Relaxed structures: I4/mcm CoSn2(100) on P21/c MoO2(010)

3 cells of CoSn2(100) on 4 of MoO2(010), with [001] along [100]; the film is strained by +3.6% and +1.8% in the plane and −1.2% along its normal. The learned potential PET-MAD placed the film on the substrate, for up to three pairs of terminations. DFT then relaxed up to 6 Å on each side of the interface, with the rest of the substrate held and the rest of the film rigid, and the same atoms of each slab alone.

The strained slab of I4/mcm CoSn2(100) alone (24 Co and 48 Sn atoms), relaxed in r2SCAN+rVV10:
72
Lattice="5.5338 0 0 0.2731 19.4844 0 0 0 25.6" pbc="T T F"
Sn 4.423 0.814 7.14
Sn 1.742 3.942 7.142
Sn 4.515 7.309 7.141
Sn 1.832 10.437 7.142
Sn 4.604 13.804 7.14
Sn 1.925 16.932 7.141
Co 0.362 5.626 8.454
Co 3.127 5.627 8.457
Co 0.452 12.121 8.454
Co 3.217 12.122 8.457
Co 0.544 18.616 8.454
Co 3.309 18.617 8.458
Sn 1.669 1.306 8.966
Sn 4.495 3.454 8.967
Sn 1.761 7.8 8.966
Sn 4.585 9.949 8.967
Sn 1.851 14.295 8.966
Sn 4.677 16.444 8.966
Sn 4.435 0.32 10.289
Sn 1.731 4.44 10.29
Sn 4.527 6.815 10.289
Sn 1.821 10.935 10.289
Sn 4.616 13.31 10.289
Sn 1.913 17.429 10.289
Co 0.318 2.378 11.22
Co 3.086 2.383 11.241
Co 0.407 8.875 11.222
Co 3.174 8.875 11.238
Co 0.497 15.37 11.22
Co 3.265 15.37 11.241
Sn 1.671 0.21 12.299
Sn 4.498 4.554 12.298
Sn 1.762 6.705 12.299
Sn 4.589 11.049 12.298
Sn 1.853 13.2 12.299
Sn 4.68 17.544 12.298
Sn 4.45 1.303 13.316
Sn 1.718 3.461 13.314
Sn 4.541 7.798 13.316
Sn 1.809 9.956 13.314
Sn 4.632 14.293 13.316
Sn 1.9 16.451 13.314
Co 3.131 5.63 14.343
Co 3.223 12.125 14.343
Co 3.313 18.62 14.343
Co 0.363 5.626 14.367
Co 0.454 12.121 14.367
Co 0.545 18.616 14.367
Sn 1.686 1.204 15.295
Sn 4.476 3.556 15.297
Sn 1.777 7.699 15.295
Sn 4.567 10.05 15.297
Sn 1.868 14.194 15.295
Sn 4.658 16.545 15.297
Sn 4.447 0.195 16.642
Sn 1.711 4.56 16.643
Sn 4.538 6.689 16.642
Sn 1.802 11.055 16.643
Sn 4.629 13.184 16.642
Sn 1.893 17.549 16.643
Co 0.313 2.373 17.124
Co 3.076 2.377 17.128
Co 0.404 8.867 17.124
Co 3.167 8.871 17.128
Co 0.495 15.362 17.124
Co 3.258 15.366 17.128
Sn 4.469 4.05 18.449
Sn 4.56 10.545 18.449
Sn 4.651 17.04 18.449
Sn 1.693 0.699 18.455
Sn 1.784 7.194 18.455
Sn 1.875 13.688 18.455
